Relaxed structures: Fd-3m ZnGa2O4(111) on P-3m1 Mg3Nb6O11(0001)

2 cells of ZnGa2O4(111) on 2 of Mg3Nb6O11(0001), with [1-10] along [2-1-10]; the film is strained by +2.5% and +2.5% in the plane and −1.5% along its normal. The learned potential PET-MAD placed the film on the substrate, for up to three pairs of terminations. DFT then relaxed up to 6 Å on each side of the interface, with the rest of the substrate held and the rest of the film rigid, and the same atoms of each slab alone.

The interface (32 Ga, 18 Mg, 36 Nb, 130 O and 16 Zn atoms), relaxed in r2SCAN+rVV10:
232
Lattice="-3.0156 5.2232 0 -9.0469 -5.2232 0 0 0 56" pbc="T T F"
Mg -12.016 0.022 7.522
Mg -9.067 -1.753 8.395
Mg -2.986 -1.723 8.486
O -1.354 -0.783 8.739
O -9.043 -3.623 8.778
O -10.672 -0.798 8.781
O -7.508 -0.852 8.906
O -4.574 -0.831 8.888
O -6.021 1.678 8.887
O -6.053 -3.491 9.076
O -2.987 1.759 9.087
Nb -7.636 -4.408 10.145
Nb -6.027 -1.61 10.065
Nb -7.424 0.807 10.059
Nb -4.634 0.807 10.068
Nb -1.395 0.807 10.134
Nb -3.012 3.61 10.135
O -10.53 -2.596 11.243
O -3.011 -0.018 11.247
O -4.536 2.626 11.247
O -7.555 -2.606 11.259
O -4.519 -2.609 11.259
O -9.052 -0.014 11.259
Nb -9.042 -3.614 12.408
Nb -10.667 -0.803 12.408
Nb -7.417 -0.801 12.395
Nb -4.642 -0.808 12.393
Nb -6.032 1.604 12.394
Nb -4.411 4.417 12.406
O -9.047 -1.741 13.589
O -3.016 -1.741 13.589
O -7.634 -4.408 13.697
O -6.031 -1.631 13.697
O -7.444 0.816 13.697
O -4.619 0.816 13.697
O -1.413 0.816 13.697
O -3.016 3.592 13.697
Mg -6.031 -3.482 14.415
Mg -3.016 1.741 14.415
Mg -6.031 0 14.982
Mg 0 0 14.982
Mg -9.047 -1.741 15.549
Mg -3.016 -1.741 15.549
O -9.047 -3.592 16.266
O -10.65 -0.815 16.266
O -7.444 -0.815 16.266
O -4.619 -0.815 16.266
O -1.412 -0.816 16.266
O -6.031 1.631 16.266
O -6.031 -3.482 16.374
O -3.016 1.741 16.374
Nb -7.649 -4.416 17.563
Nb -6.031 -1.614 17.563
Nb -7.429 0.807 17.563
Nb -4.634 0.807 17.563
Nb -1.397 0.807 17.563
Nb -3.016 3.61 17.563
O -7.539 -2.612 18.704
O -4.523 -2.612 18.704
O -9.047 0 18.704
O -3.016 0 18.704
O -4.523 2.612 18.704
O -1.508 2.612 18.704
Nb -9.047 -3.609 19.846
Nb -10.665 -0.807 19.846
Nb -7.429 -0.807 19.846
Nb -4.634 -0.807 19.846
Nb -1.397 -0.807 19.846
Nb -6.031 1.614 19.846
O -9.047 -1.741 21.034
O -3.016 -1.741 21.034
O -7.634 -4.408 21.143
O -6.031 -1.631 21.143
O -7.444 0.816 21.143
O -4.619 0.816 21.143
O -1.413 0.816 21.143
O -3.016 3.592 21.143
Mg -6.031 -3.482 21.86
Mg -3.016 1.741 21.86
Mg -6.031 0 22.427
Mg 0 0 22.427
Mg -9.047 -1.741 22.994
Mg -3.016 -1.741 22.994
O -9.047 -3.592 23.711
O -10.65 -0.815 23.711
O -7.444 -0.815 23.711
O -4.619 -0.815 23.711
O -1.412 -0.816 23.711
O -6.031 1.631 23.711
O -6.031 -3.482 23.82
O -3.016 1.741 23.82
Nb -7.647 -4.415 25.01
Nb -6.029 -1.612 25.009
Nb -7.427 0.808 25.009
Nb -4.636 0.806 25.009
Nb -1.4 0.806 25.01
Nb -3.018 3.608 25.01
O -4.522 -2.611 26.139
O -7.541 -2.618 26.15
O -9.054 0.002 26.15
O -3.009 0.006 26.151
O -4.516 2.614 26.151
O -1.517 2.607 26.164
Nb -9.045 -3.602 27.286
Nb -10.658 -0.809 27.287
Nb -7.426 -0.805 27.298
Nb -4.636 -0.809 27.299
Nb -1.409 -0.813 27.288
Nb -6.034 1.613 27.299
O -9.053 -1.744 28.471
O -3.012 -1.739 28.475
O -7.67 -4.428 28.62
O -6.033 -1.638 28.558
O -7.451 0.818 28.558
O -4.61 0.821 28.556
O -1.381 0.798 28.618
O -3.016 3.629 28.619
Mg -6.029 -3.481 29.288
Mg -3.019 1.74 29.292
Mg -6.031 0.001 29.918
Ga -0.002 0 29.933
Zn -3.038 -1.753 30.513
Zn -9.027 -1.728 30.492
O -9.051 -3.651 31.084
O -10.705 -0.787 31.085
O -7.43 -0.806 31.147
O -4.636 -0.801 31.147
O -1.357 -0.783 31.085
O -6.028 1.611 31.147
O -6.04 -3.487 31.216
O -3.006 1.748 31.219
Ga -6.03 -1.731 32.237
Ga -7.53 0.869 32.237
Ga -4.536 0.864 32.236
Ga -7.527 -4.344 32.258
Ga -1.517 0.874 32.259
Ga -3.018 3.474 32.26
O -9.046 -5.222 33.244
O -6.032 0 33.267
O -7.398 -2.703 33.357
O -4.683 -2.702 33.364
O -9.056 0.17 33.356
O -3.007 0.173 33.358
O -4.371 2.534 33.358
O -1.645 2.533 33.35
Zn -9.034 -1.732 33.968
Zn -3.029 -1.748 33.962
Ga -6.029 -3.48 34.601
Ga -3.02 1.74 34.604
Zn -9.045 -5.22 35.239
Zn -6.033 0.001 35.24
O -7.391 -4.266 35.829
O -6.036 -1.908 35.83
O -7.687 0.953 35.83
O -4.376 0.957 35.829
O -1.656 0.953 35.83
O -3.02 3.315 35.83
O -9.05 -1.741 35.926
O -3.018 -1.741 35.926
Ga -7.54 -2.609 36.955
Ga -4.525 -2.612 36.953
Ga -9.05 0 36.954
Ga -3.019 0 36.954
Ga -4.524 2.614 36.955
Ga -1.509 2.611 36.953
O -6.031 -3.48 37.981
O -3.015 1.743 37.981
O -9.045 -3.314 38.076
O -10.41 -0.951 38.076
O -7.691 -0.955 38.079
O -4.379 -0.951 38.076
O -1.66 -0.955 38.079
O -6.029 1.91 38.076
Zn -6.034 0 38.689
Zn -0.003 0 38.689
Ga -9.05 -1.741 39.319
Ga -3.018 -1.741 39.319
Zn -6.031 -3.481 39.948
Zn -3.016 1.743 39.948
O -10.407 -2.525 40.561
O -7.687 -2.529 40.562
O -4.376 -2.525 40.561
O -9.051 -0.167 40.562
O -3.02 -0.167 40.562
O -4.672 2.694 40.562
O -6.034 0 40.658
O -0.003 0 40.658
Ga -9.05 -3.482 41.685
Ga -10.555 -0.868 41.687
Ga -7.541 -0.871 41.684
Ga -4.524 -0.868 41.687
Ga -1.509 -0.871 41.684
Ga -6.034 1.741 41.685
O -9.047 -1.739 42.713
O -3.015 -1.739 42.713
O -7.691 -4.437 42.811
O -6.029 -1.573 42.808
O -7.394 0.79 42.808
O -4.675 0.786 42.811
O -1.363 0.79 42.808
O -3.014 3.651 42.808
Zn -3.03 1.734 43.434
Zn -6.025 -3.476 43.498
Ga -9.005 -5.196 44.04
Ga -6.079 -0.024 44.068
Zn -3.07 -1.769 44.64
Zn -8.999 -1.71 44.669
O -9.088 -3.632 45.252
O -10.708 -0.826 45.251
O -7.386 -0.781 45.297
O -4.637 -0.777 45.252
O -1.415 -0.814 45.289
O -6.011 1.601 45.252
O -6.055 -3.492 45.435
O -3.033 1.734 45.554
Ga -4.642 0.808 46.323
Ga -1.414 0.842 46.362
Ga -2.997 3.583 46.361
Ga -7.503 -4.329 46.593
Ga -6.074 -1.77 46.567
Ga -7.59 0.855 46.567
O -5.995 0.028 47.39
O -0.024 -0.01 47.373
O -7.463 -2.682 47.516
O -4.631 -2.668 47.467
O -9.074 0.104 47.515
O -2.959 0.12 47.727
O -4.396 2.601 47.725
O -1.611 2.555 47.678
Zn -3.101 -1.786 47.786
Zn -8.958 -1.688 47.783
Ga -3.009 1.75 48.464

The strained slab of Fd-3m ZnGa2O4(111) alone (32 Ga, 64 O and 16 Zn atoms), relaxed in r2SCAN+rVV10:
112
Lattice="-3.0156 5.2232 0 -9.0469 -5.2232 0 0 0 32" pbc="T T F"
Ga -0.002 0.003 6.86
Zn -8.971 -1.693 7.532
O -9.102 -3.594 7.585
Zn -3.104 -1.788 7.563
O -10.682 -0.856 7.585
O -1.403 -0.807 7.638
O -4.606 -0.8 7.814
O -6.015 1.641 7.814
O -6.078 -3.505 7.925
O -7.444 -0.811 7.859
O -3.001 1.755 7.94
Ga -4.568 0.849 8.738
Ga -6.003 -1.711 8.763
Ga -7.503 0.887 8.763
Ga -7.426 -4.283 9.004
Ga -1.61 0.905 8.96
Ga -3.041 3.384 8.96
O -9.035 -5.211 9.768
O -6.018 0.012 9.89
O -4.685 -2.701 10.027
O -1.607 2.559 10.028
O -7.428 -2.698 10.068
O -9.069 0.146 10.068
O -2.985 0.155 10.066
O -4.377 2.567 10.065
Zn -3.07 -1.768 10.656
Zn -8.999 -1.709 10.683
Ga -5.991 -3.454 11.261
Ga -3.063 1.718 11.285
Zn -6.043 -0.002 11.832
Zn -9.039 -5.214 11.896
O -7.394 -4.265 12.51
O -6.038 -1.907 12.512
O -7.69 0.955 12.511
O -4.378 0.959 12.51
O -1.659 0.955 12.511
O -3.023 3.317 12.512
O -9.052 -1.74 12.607
O -3.021 -1.74 12.607
Ga -7.542 -2.607 13.636
Ga -4.527 -2.61 13.634
Ga -9.053 0.002 13.635
Ga -3.021 0.002 13.635
Ga -4.526 2.616 13.636
Ga -1.512 2.613 13.634
O -6.033 -3.478 14.662
O -3.018 1.745 14.662
O -9.047 -3.312 14.757
O -7.693 -0.953 14.76
O -1.662 -0.953 14.76
O -10.412 -0.95 14.758
O -4.381 -0.95 14.758
O -6.032 1.911 14.757
Zn -6.036 0.002 15.37
Zn -0.005 0.002 15.37
Ga -9.052 -1.739 16.001
Ga -3.021 -1.739 16.001
Zn -6.034 -3.479 16.63
Zn -3.018 1.744 16.63
O -10.409 -2.524 17.242
O -7.69 -2.527 17.243
O -4.378 -2.524 17.242
O -9.054 -0.166 17.244
O -3.023 -0.166 17.244
O -4.674 2.696 17.243
O -6.036 0.001 17.339
O -0.005 0.001 17.339
Ga -9.053 -3.481 18.367
Ga -10.558 -0.866 18.368
Ga -7.543 -0.869 18.366
Ga -4.526 -0.866 18.368
Ga -1.512 -0.869 18.366
Ga -6.037 1.743 18.367
O -9.049 -1.737 19.394
O -3.018 -1.737 19.394
O -7.693 -4.435 19.492
O -6.032 -1.571 19.489
O -7.397 0.791 19.489
O -4.678 0.788 19.492
O -1.365 0.791 19.489
O -3.016 3.652 19.489
Zn -3.033 1.736 20.115
Zn -6.027 -3.475 20.18
Ga -9.008 -5.194 20.721
Ga -6.081 -0.023 20.749
Zn -3.072 -1.768 21.322
Zn -9.002 -1.709 21.351
O -9.09 -3.63 21.933
O -10.711 -0.824 21.932
O -4.639 -0.776 21.934
O -6.013 1.603 21.933
O -7.388 -0.779 21.978
O -1.417 -0.812 21.971
O -6.057 -3.491 22.116
O -3.035 1.736 22.236
Ga -4.644 0.81 23.005
Ga -1.416 0.844 23.044
Ga -2.999 3.584 23.042
Ga -6.076 -1.768 23.249
Ga -7.593 0.856 23.248
Ga -7.506 -4.327 23.274
O -4.633 -2.667 24.148
O -5.997 0.029 24.072
O -0.026 -0.009 24.054
O -7.466 -2.681 24.197
O -9.077 0.106 24.196
O -2.961 0.122 24.409
O -4.399 2.603 24.407
O -1.613 2.557 24.36
Zn -3.103 -1.785 24.468
Zn -8.961 -1.687 24.464
Ga -3.011 1.751 25.146
